Relaxed structures from a DFT study of an interstitial N2 molecule in amorphous InGaZnO4 (cooled at 3 K/ps)

They can include metastable forms and reference structures, such as a clean host or a free molecule. Learned potentials proposed many of the starting structures, and made any amorphous part.

A periodic cell (24 Ga, 24 In, 2 N, 96 O and 24 Zn atoms), relaxed in r2SCAN:
170
Lattice="12.854 0 0 0 12.854 0 0 0 12.854" pbc="T T T"
O 0.239 7.855 0.125
O 12.672 2.456 0.398
In 6.079 11.644 0.498
O 5.042 2.854 0.732
O 10.61 9.783 0.723
O 1.911 12.828 0.664
Ga 11.928 4.107 0.784
Zn 1.377 6.204 0.844
In 11.652 11.527 0.775
O 9.848 12.669 0.907
Ga 1.74 8.901 1.024
O 7.846 10.567 1.027
O 10.28 7.002 1.129
Ga 11.609 8.332 1.142
In 3.693 1.05 1.2
O 7.797 2.587 1.22
Zn 9.626 1.759 1.322
In 5.474 6.087 1.292
O 7.37 6.972 1.277
O 0.398 10.207 1.286
O 2.479 2.797 1.487
Zn 8.54 4.438 1.501
O 10.403 3.624 1.693
O 3.425 5.353 1.736
O 2.947 10.193 1.75
O 0.176 5.099 1.836
O 5.533 0.315 1.957
In 0.802 1.74 2.069
O 4.865 7.914 2.169
In 7.153 8.845 2.173
O 1.751 7.517 2.325
Zn 8.982 11.459 2.313
O 12.543 12.76 2.316
In 1.495 11.518 2.511
In 6.095 2.628 2.563
O 5.811 10.464 2.607
O 6.117 4.761 2.744
Ga 4.269 9.548 2.784
O 2.385 0.461 3.064
Zn 3.044 3.968 3.139
Zn 3.399 6.86 3.077
O 11.809 8.27 3.079
O 10.177 1.395 3.291
O 8.734 5.298 3.277
O 8.88 8.894 3.299
In 10.03 6.969 3.375
O 10.58 11.278 3.636
Zn 6.089 12.183 3.6
O 4.259 2.54 3.672
In 0.417 6.179 3.672
Ga 11.446 0.144 3.777
O 12.741 2.494 3.792
In 10.898 3.579 3.805
O 7.977 12.209 3.835
Ga 7.069 5.684 4.012
Ga 11.634 9.791 4.117
O 11.419 5.529 4.183
O 0.572 10.502 4.286
Ga 3.539 1.027 4.367
O 6.859 2.055 4.379
O 6.672 7.497 4.409
O 3.679 9.403 4.521
O 1.806 4.595 4.591
O 4.011 6.251 4.742
O 4.512 12.35 4.73
In 8.673 1.333 4.75
Zn 1.821 9.111 5.018
Zn 8.245 8.407 5.108
O 1.339 7.295 5.17
Zn 9.04 11.324 5.228
Zn 1.066 2.818 5.321
O 9.921 7.552 5.429
O 12.184 0.235 5.452
O 9.98 2.925 5.571
O 6.872 4.88 5.64
In 4.92 7.922 5.683
O 2.437 1.454 5.761
Zn 6.322 3.034 5.908
Ga 2.524 5.977 5.886
O 11.378 10.097 5.986
Ga 3.948 11.143 6.002
O 9.283 0.081 6.245
In 0.199 11.443 6.321
O 8.489 9.861 6.423
Zn 11.247 1.565 6.494
O 5.209 9.919 6.515
O 2.197 10.587 6.525
Zn 10.425 6.544 6.891
O 0.116 2.599 7.102
O 4.946 2.557 7.09
Ga 3.527 1.481 7.245
Ga 7.003 5.771 7.208
O 3.555 7.15 7.179
O 6.387 7.567 7.337
N 12.688 7.728 7.263
Ga 10.15 9.649 7.344
O 1.579 5.347 7.407
N 0.129 8.768 7.45
O 7.664 2.586 7.512
O 11.294 4.992 7.541
O 3.922 12.482 7.465
In 9.517 3.771 7.624
In 6.812 9.794 7.732
Ga 0.09 4.341 7.832
O 8.709 5.74 7.818
Zn 8.478 0.732 7.887
O 10.276 1.875 8.085
O 10.142 8.074 8.304
O 6.949 11.912 8.255
O 5.843 4.972 8.394
O 0.522 11.99 8.387
O 10.195 11.089 8.473
O 2.586 2.244 8.593
Zn 1.989 6.95 8.585
In 2.325 10.791 8.738
Ga 5.25 12.278 8.824
In 0.722 1.414 8.914
In 6.073 2.91 8.863
In 4.923 6.815 8.858
O 2.084 8.784 9.24
Zn 8.622 7.154 9.328
Zn 2.69 4.026 9.477
O 5.116 1.09 9.568
O 0.598 3.91 9.622
O 7.546 9.549 9.62
O 4.265 10.907 9.581
Zn 8.521 11.373 9.564
O 3.232 5.883 9.737
O 8.728 0.59 9.891
O 9.728 3.723 9.871
Zn 11.265 7.835 9.948
O 11.855 1.004 9.999
Ga 10.099 1.892 9.952
O 0.191 6.834 10.05
In 11.609 11.524 9.956
O 6.9 6.845 10.192
O 12.058 9.542 10.409
O 2.004 0.513 10.502
O 4.762 8.248 10.451
Ga 3.669 1.3 10.726
O 6.683 3.328 10.796
O 9.9 6.743 10.822
Ga 0.345 5.221 10.92
O 3.489 3.089 11.015
Ga 6.578 8.649 10.972
In 0.964 8.666 11.023
Ga 9.952 4.928 11.18
Zn 6.659 5.191 11.169
Ga 3.913 9.803 11.169
O 2.151 10.628 11.161
O 9.727 11.368 11.218
Zn 3.523 6.754 11.481
Ga 9.085 0.117 11.91
Zn 12.042 1.328 11.923
O 10.072 1.71 11.925
O 11.674 4.775 11.926
Ga 1.57 12.211 11.866
O 12.539 12.196 11.867
O 1.828 5.343 12.056
O 8.078 8.471 12.059
O 5.51 10.062 12.099
O 4.532 0.496 12.19
O 4.96 5.596 12.211
O 7.309 0.131 12.297
In 6.442 1.982 12.318
O 2.768 8.395 12.297
O 8.527 5.14 12.435
Zn 9.085 10.017 12.44
In 3.41 4.038 12.837
Ga 8.801 6.981 12.843

A periodic cell (24 Ga, 24 In, 2 N, 96 O and 24 Zn atoms), relaxed in HSE06:
170
Lattice="12.854 0 0 0 12.854 0 0 0 12.854" pbc="T T T"
In 3.406 4.038 0.003
O 0.218 7.876 0.132
O 12.663 2.429 0.419
In 6.092 11.644 0.468
O 5.044 2.85 0.747
O 10.618 9.816 0.732
O 1.936 12.806 0.663
Ga 11.931 4.082 0.789
Zn 1.322 6.22 0.826
In 11.667 11.542 0.775
O 9.859 12.673 0.9
Ga 1.734 8.896 1.035
O 7.838 10.573 1.026
O 10.261 7.037 1.131
In 3.699 1.046 1.188
O 7.792 2.592 1.228
O 7.332 7.017 1.238
Ga 11.594 8.355 1.154
Zn 9.62 1.754 1.335
In 5.464 6.093 1.306
O 0.406 10.221 1.278
O 2.481 2.772 1.48
Zn 8.554 4.438 1.505
O 10.41 3.615 1.712
O 0.178 5.076 1.834
O 3.44 5.326 1.753
O 2.932 10.166 1.793
O 5.514 0.269 1.921
In 0.809 1.729 2.078
O 4.835 7.891 2.179
In 7.163 8.855 2.173
O 1.732 7.495 2.318
Zn 8.986 11.473 2.306
O 12.547 12.754 2.323
In 1.5 11.515 2.505
In 6.1 2.656 2.566
O 5.814 10.425 2.612
O 6.125 4.776 2.745
Ga 4.271 9.524 2.801
O 2.372 0.451 3.066
Zn 3.059 3.946 3.143
Zn 3.382 6.84 3.08
O 11.788 8.296 3.079
O 10.187 1.384 3.3
O 8.718 5.344 3.256
O 8.866 8.887 3.302
In 10.038 6.976 3.376
Zn 6.079 12.157 3.568
O 4.27 2.505 3.651
In 0.433 6.134 3.672
O 10.575 11.279 3.657
Ga 11.449 0.131 3.784
O 12.754 2.491 3.793
In 10.923 3.568 3.81
O 7.967 12.221 3.821
Ga 7.067 5.698 4.021
O 11.424 5.521 4.145
Ga 11.637 9.802 4.129
O 0.574 10.506 4.287
Ga 3.539 1.004 4.357
O 6.89 2.101 4.367
O 6.659 7.498 4.43
O 3.685 9.378 4.534
O 1.813 4.587 4.59
In 8.678 1.339 4.735
O 4.505 12.327 4.711
O 3.998 6.254 4.758
Zn 1.821 9.103 4.995
O 1.336 7.282 5.147
Zn 8.245 8.402 5.109
Zn 9.009 11.337 5.224
Zn 1.08 2.81 5.329
O 9.908 7.527 5.42
O 12.178 0.224 5.461
O 9.986 2.926 5.559
O 6.874 4.895 5.646
In 4.915 7.913 5.695
O 2.47 1.47 5.757
Zn 6.337 3.045 5.914
Ga 2.517 5.982 5.891
O 11.405 10.087 6.001
Ga 3.958 11.143 6.008
O 9.248 0.094 6.234
In 0.209 11.443 6.315
O 8.495 9.864 6.424
Zn 11.255 1.584 6.488
O 5.209 9.912 6.521
O 2.203 10.601 6.527
Zn 10.405 6.542 6.903
O 0.127 2.594 7.115
O 4.957 2.579 7.1
Ga 3.546 1.497 7.248
Ga 6.998 5.772 7.218
O 3.558 7.146 7.19
N 12.67 7.709 7.244
O 6.378 7.563 7.347
Ga 10.156 9.656 7.344
O 1.563 5.355 7.401
N 0.158 8.727 7.43
O 3.953 12.503 7.434
O 7.669 2.607 7.531
O 11.293 4.975 7.521
In 9.523 3.773 7.635
In 6.813 9.801 7.72
Ga 0.089 4.337 7.839
O 8.704 5.73 7.824
Zn 8.481 0.751 7.884
O 10.278 1.885 8.08
O 10.145 8.082 8.298
O 6.937 11.904 8.262
O 5.848 4.979 8.411
O 0.54 11.983 8.376
O 10.204 11.087 8.48
O 2.58 2.235 8.594
Zn 1.999 6.946 8.597
In 2.311 10.763 8.726
Ga 5.239 12.285 8.812
In 0.737 1.38 8.904
In 6.078 2.919 8.868
In 4.922 6.816 8.861
Zn 8.626 7.138 9.338
O 2.081 8.783 9.256
O 5.097 1.101 9.546
Zn 2.675 4.024 9.502
O 0.597 3.936 9.626
O 7.531 9.552 9.601
O 4.236 10.92 9.557
Zn 8.519 11.373 9.557
O 3.242 5.886 9.743
O 8.74 0.59 9.882
Ga 10.11 1.889 9.945
O 9.742 3.72 9.882
Zn 11.271 7.843 9.942
O 11.867 0.994 9.98
In 11.598 11.521 9.967
O 0.194 6.846 10.075
O 6.895 6.844 10.2
O 4.766 8.253 10.45
O 12.072 9.553 10.403
O 2 0.528 10.518
Ga 3.664 1.317 10.719
O 6.657 3.321 10.806
O 9.915 6.732 10.805
Ga 0.344 5.231 10.931
O 3.47 3.097 11.037
In 0.962 8.675 11.031
Ga 6.585 8.651 10.957
Ga 3.912 9.809 11.145
Ga 9.96 4.929 11.187
Zn 6.635 5.19 11.178
O 2.157 10.628 11.16
O 9.722 11.375 11.214
Zn 3.523 6.756 11.49
Ga 9.088 0.125 11.9
Zn 12.049 1.326 11.911
O 10.086 1.702 11.909
O 11.679 4.765 11.938
Ga 1.577 12.208 11.864
O 12.545 12.196 11.866
O 8.102 8.479 12.023
O 1.826 5.342 12.067
O 5.506 10.085 12.073
O 4.54 0.532 12.175
O 4.95 5.597 12.236
O 7.317 0.151 12.299
In 6.428 1.984 12.327
O 2.746 8.394 12.299
O 8.54 5.155 12.443
Zn 9.092 10.026 12.45
Ga 8.787 6.994 12.846

A periodic cell (24 Ga, 24 In, 96 O and 24 Zn atoms), relaxed in r2SCAN:
168
Lattice="12.854 0 0 0 12.854 0 0 0 12.854" pbc="T T T"
O 0.232 7.863 0.14
O 12.67 2.442 0.445
In 6.105 11.664 0.527
O 5.05 2.885 0.75
O 1.911 12.82 0.692
Ga 11.931 4.096 0.821
O 10.571 9.837 0.849
In 11.661 11.559 0.778
Zn 1.35 6.202 0.867
Ga 1.733 8.896 1.028
O 7.836 10.555 1.03
O 9.842 12.65 0.959
O 10.285 7.057 1.145
In 3.693 1.057 1.223
Ga 11.628 8.393 1.177
O 7.805 2.591 1.263
In 5.465 6.078 1.296
O 7.351 6.976 1.251
O 0.38 10.196 1.293
Zn 9.62 1.721 1.4
O 2.472 2.795 1.502
Zn 8.561 4.436 1.52
O 10.408 3.607 1.741
O 3.415 5.36 1.746
O 2.937 10.185 1.751
O 0.155 5.113 1.876
O 5.541 0.343 1.975
In 0.804 1.716 2.111
In 7.089 8.837 2.147
O 4.87 7.928 2.18
O 1.744 7.521 2.346
Zn 9.053 11.178 2.416
O 12.537 12.73 2.372
In 1.491 11.497 2.541
In 6.087 2.65 2.589
O 5.785 10.486 2.608
O 6.084 4.783 2.784
Ga 4.25 9.561 2.81
O 2.391 0.447 3.089
Zn 3.396 6.865 3.078
O 11.832 8.261 3.117
Zn 3.022 3.98 3.154
O 10.227 1.367 3.34
O 8.708 5.345 3.273
O 8.83 8.977 3.261
In 10.024 6.989 3.354
Zn 6.115 12.195 3.606
O 4.246 2.555 3.685
In 0.387 6.237 3.707
Ga 11.434 0.06 3.839
O 12.791 2.524 3.825
In 10.948 3.574 3.839
O 10.601 11.187 3.824
O 8.005 12.185 3.835
Ga 7.054 5.71 4.034
O 11.396 5.543 4.208
Ga 11.719 9.719 4.26
O 0.62 10.513 4.318
Ga 3.544 1.034 4.386
O 6.866 2.067 4.398
O 6.684 7.528 4.427
O 3.672 9.43 4.55
O 1.805 4.645 4.61
In 8.683 1.337 4.744
O 3.986 6.306 4.76
O 4.541 12.376 4.751
Zn 8.262 8.463 5.085
Zn 1.831 9.114 5.143
O 1.254 7.332 5.267
Zn 8.971 11.351 5.3
Zn 1.099 2.857 5.354
O 9.959 7.629 5.385
O 12.185 0.224 5.503
O 9.984 2.938 5.584
O 6.849 4.91 5.663
In 4.93 7.956 5.695
O 2.449 1.469 5.785
Zn 6.345 3.05 5.931
Ga 2.498 6.031 5.902
Ga 3.983 11.163 6.019
O 11.656 9.905 6.159
O 9.267 0.114 6.273
In 0.261 11.467 6.367
Zn 11.253 1.579 6.513
O 8.574 9.851 6.466
O 5.273 9.954 6.498
O 2.237 10.606 6.567
Zn 10.455 6.586 6.836
O 0.121 2.63 7.115
O 4.959 2.58 7.109
Ga 6.99 5.794 7.237
O 3.534 7.215 7.182
Ga 3.542 1.502 7.268
O 1.554 5.395 7.422
O 6.375 7.589 7.359
Ga 10.262 9.634 7.379
O 7.67 2.633 7.542
O 11.303 5.047 7.531
O 3.94 12.502 7.488
In 9.533 3.806 7.637
In 6.857 9.803 7.742
Ga 0.085 4.369 7.844
O 8.716 5.775 7.795
Zn 8.473 0.775 7.909
O 10.289 1.911 8.101
O 10.222 8.044 8.295
O 6.967 11.925 8.257
O 5.827 5.008 8.433
O 0.546 12.032 8.427
Zn 1.881 7.033 8.537
O 10.235 11.094 8.486
O 2.595 2.28 8.606
In 2.348 10.843 8.771
Ga 5.276 12.294 8.84
In 0.728 1.459 8.942
In 6.072 2.938 8.888
In 4.876 6.852 8.854
O 1.901 8.855 9.144
Zn 8.661 7.134 9.338
Zn 2.689 4.076 9.477
O 5.128 1.109 9.582
O 0.591 3.924 9.632
O 7.577 9.574 9.634
O 4.291 10.922 9.601
Zn 8.553 11.399 9.574
O 3.168 5.952 9.722
O 8.737 0.595 9.893
O 9.739 3.738 9.885
Zn 11.299 7.834 9.939
O 11.863 1.03 10.02
Ga 10.098 1.9 9.971
In 11.63 11.538 9.978
O 0.196 6.84 10.063
O 6.919 6.868 10.198
O 2.018 0.545 10.525
O 4.764 8.279 10.451
O 12.016 9.555 10.503
Ga 3.682 1.337 10.738
O 6.69 3.352 10.82
O 9.924 6.741 10.831
Ga 0.345 5.23 10.939
O 3.5 3.131 11.009
In 0.957 8.694 11.021
Ga 6.602 8.659 10.969
Ga 9.966 4.93 11.206
Zn 6.638 5.22 11.158
Ga 3.943 9.833 11.204
O 2.176 10.647 11.161
O 9.748 11.387 11.246
Zn 3.497 6.759 11.483
Zn 12.043 1.351 11.94
O 10.074 1.713 11.944
Ga 1.592 12.231 11.88
O 12.561 12.214 11.878
Ga 9.101 0.118 11.974
O 11.686 4.763 11.957
O 1.822 5.35 12.08
O 8.111 8.482 12.052
O 5.532 10.073 12.128
O 4.53 0.533 12.208
O 4.942 5.615 12.21
O 7.312 0.151 12.302
In 6.456 2.006 12.347
O 2.756 8.409 12.287
O 8.555 5.144 12.466
Zn 9.104 10.028 12.458
Ga 8.811 6.99 12.848
In 3.402 4.041 12.852
